Relaxed surfaces of BiYTe3 (Fddd)

Miller indices refer to the conventional cell with roughly a = 8.8 Å, b = 12.4 Å, c = 26.4 Å. A slab's termination, or an adsorbate's site, needn't be the most stable one. Unless it was free, the lattice is the bulk crystal's, which may come from another functional.

A (001) slab (4 Bi, 12 Te and 4 Y atoms), relaxed in r2SCAN:
20
Lattice="7.6548 0 0 -2.6089 7.1965 0 0 0 26.277" pbc="T T F"
Te 1.906 0.012 7.648
Te 4.445 3.586 7.648
Bi -0.652 1.799 7.943
Y 3.175 1.799 9.681
Y -1.957 5.397 9.718
Te 0.628 3.603 9.861
Te 3.113 7.192 9.861
Te 4.435 3.601 11.962
Te -0.694 7.194 11.962
Bi -0.652 1.799 12.128
Bi -1.957 5.397 14.149
Te 5.74 0.003 14.315
Te 0.611 3.596 14.315
Te 1.933 0.005 16.416
Te 4.418 3.593 16.416
Y -0.652 1.799 16.559
Y 1.871 5.397 16.596
Bi -1.957 5.397 18.334
Te 0.601 3.611 18.629
Te 3.14 7.184 18.629

A (010) slab (8 Bi, 24 Te and 8 Y atoms), relaxed in r2SCAN:
40
Lattice="8.7893 0 0 -4.3947 13.3518 0 0 0 24.7206" pbc="T T F"
Te 1.192 7.941 7.283
Te 1.006 12.087 7.283
Te 1.124 3.307 7.585
Te 5.468 3.369 7.585
Te 5.44 7.962 7.64
Te -3.243 12.066 7.64
Bi 3.435 1.192 7.852
Bi 3.157 5.484 7.852
Y -0.976 9.944 7.885
Y 3.173 10.084 7.885
Y 1.046 3.317 10.578
Y 5.546 3.359 10.578
Bi 5.56 7.913 10.737
Bi -3.363 12.115 10.737
Te 3.312 1.179 10.783
Te 7.692 1.152 10.783
Te -1.1 5.524 10.783
Te 3.28 5.497 10.783
Te -1.066 10.023 10.908
Te 3.263 10.005 10.908
Te 1.131 3.347 13.812
Te 5.461 3.329 13.812
Te 5.494 7.828 13.937
Te 1.114 7.855 13.938
Te -3.297 12.2 13.937
Te 1.083 12.172 13.938
Bi 7.758 1.237 13.983
Bi -1.166 5.439 13.983
Y -1.151 9.993 14.143
Y 3.348 10.035 14.143
Y 1.221 3.268 16.836
Y 5.371 3.408 16.836
Bi 1.238 7.868 16.868
Bi 0.959 12.159 16.868
Te 7.637 1.286 17.081
Te -1.045 5.39 17.081
Te -1.073 9.983 17.136
Te 3.271 10.045 17.136
Te 3.389 1.265 17.437
Te 3.203 5.411 17.437

A (011) slab (8 Bi, 24 Te and 8 Y atoms), relaxed in r2SCAN with the first 16 atoms held:
40
Lattice="8.7893 0 0 0 14.7497 0 0 0 28.4598" pbc="T T F"
Te 3.279 2.975 12.298
Te 7.707 2.967 12.316
Te 1.115 10.35 12.298
Te 5.477 10.342 12.316
Bi 1.099 5.137 13.324
Bi 3.296 12.512 13.324
Te 3.307 7.067 14.23
Te 7.679 7.067 14.23
Te 1.087 14.442 14.23
Te 5.505 14.442 14.23
Bi 3.296 1.623 15.136
Bi 1.099 8.998 15.136
Te 5.477 3.793 16.144
Te 7.707 11.168 16.144
Te 1.115 3.785 16.162
Te 3.279 11.16 16.162
Bi 7.623 0.639 8.033
Te 1.001 2.478 8.552
Te 5.436 2.471 8.636
Bi 7.551 4.422 9.785
Te 5.579 6.819 10.051
Te 7.662 13.81 10.449
Te 1.054 6.566 10.478
Te 3.289 13.787 10.478
Y 1.143 1.012 11.234
Y 5.407 0.974 11.31
Y 3.4 8.366 11.558
Y 7.605 8.432 11.564
Y 0.994 13.144 16.901
Y 5.579 13.078 16.896
Y 7.777 5.786 17.15
Y 3.252 5.747 17.226
Te 3.34 0.194 17.982
Te 1.106 7.722 17.982
Te 5.522 7.699 18.01
Te 7.604 14.691 18.408
Bi 5.633 2.337 18.675
Te 7.748 4.288 19.824
Te 3.394 4.281 19.908
Bi 5.561 6.121 20.427

A (103) slab (16 Bi, 48 Te and 16 Y atoms), relaxed in r2SCAN:
80
Lattice="12.5353 0 0 0 18.764 0 0 0 24.8113" pbc="T T F"
Te 1.498 4.692 7.349
Te 4.77 14.074 7.349
Te 11.006 1.639 7.528
Te 7.797 11.021 7.528
Te 4.72 1.6 7.646
Te 1.548 10.982 7.646
Te 7.831 4.627 7.687
Te 10.982 8.018 7.713
Te 4.712 8.089 7.678
Te 10.972 14.009 7.687
Te 7.821 17.4 7.713
Te 1.556 17.471 7.678
Bi 11.05 4.531 7.915
Bi 1.672 7.833 7.874
Bi 7.753 13.913 7.915
Bi 4.596 17.215 7.874
Y 1.519 1.735 7.961
Y 7.959 1.657 8.03
Y 10.844 11.039 8.03
Y 4.749 11.117 7.961
Bi 4.7 1.625 10.665
Bi 7.778 4.91 10.69
Y 4.781 7.894 10.716
Y 10.918 7.909 10.705
Bi 1.568 11.007 10.665
Bi 11.025 14.292 10.69
Y 1.486 17.276 10.716
Y 7.885 17.291 10.705
Te 1.58 7.876 10.812
Te 7.847 7.911 10.787
Te 4.688 17.258 10.812
Te 10.956 17.293 10.787
Te 1.566 1.617 10.889
Te 11.011 4.867 10.904
Te 4.702 10.999 10.889
Te 7.792 14.249 10.904
Te 7.836 1.591 10.977
Te 4.687 4.81 10.953
Te 10.967 10.973 10.977
Te 1.581 14.192 10.953
Te 10.967 1.734 13.835
Te 7.836 11.116 13.835
Te 4.702 1.708 13.923
Te 11.011 7.84 13.907
Te 4.687 7.897 13.859
Te 1.566 11.09 13.923
Te 7.792 17.222 13.907
Te 1.581 17.279 13.859
Te 1.58 4.831 14
Te 7.847 4.796 14.024
Te 4.688 14.213 14
Te 10.956 14.178 14.024
Bi 1.568 1.7 14.146
Y 4.781 4.813 14.095
Y 10.918 4.798 14.106
Bi 7.778 7.797 14.122
Bi 4.7 11.082 14.146
Y 1.486 14.195 14.095
Y 7.885 14.18 14.106
Bi 11.025 17.179 14.122
Y 10.844 1.668 16.781
Y 7.959 11.05 16.781
Y 4.749 1.59 16.851
Bi 1.672 4.874 16.937
Bi 11.05 8.176 16.896
Y 1.519 10.972 16.851
Bi 4.596 14.256 16.937
Bi 7.753 17.558 16.896
Te 4.712 4.618 17.133
Te 10.982 4.69 17.098
Te 7.831 8.08 17.125
Te 1.556 14 17.133
Te 7.821 14.072 17.098
Te 10.972 17.462 17.125
Te 1.548 1.725 17.166
Te 4.72 11.107 17.166
Te 7.797 1.686 17.283
Te 11.006 11.068 17.283
Te 1.498 8.016 17.462
Te 4.77 17.398 17.462
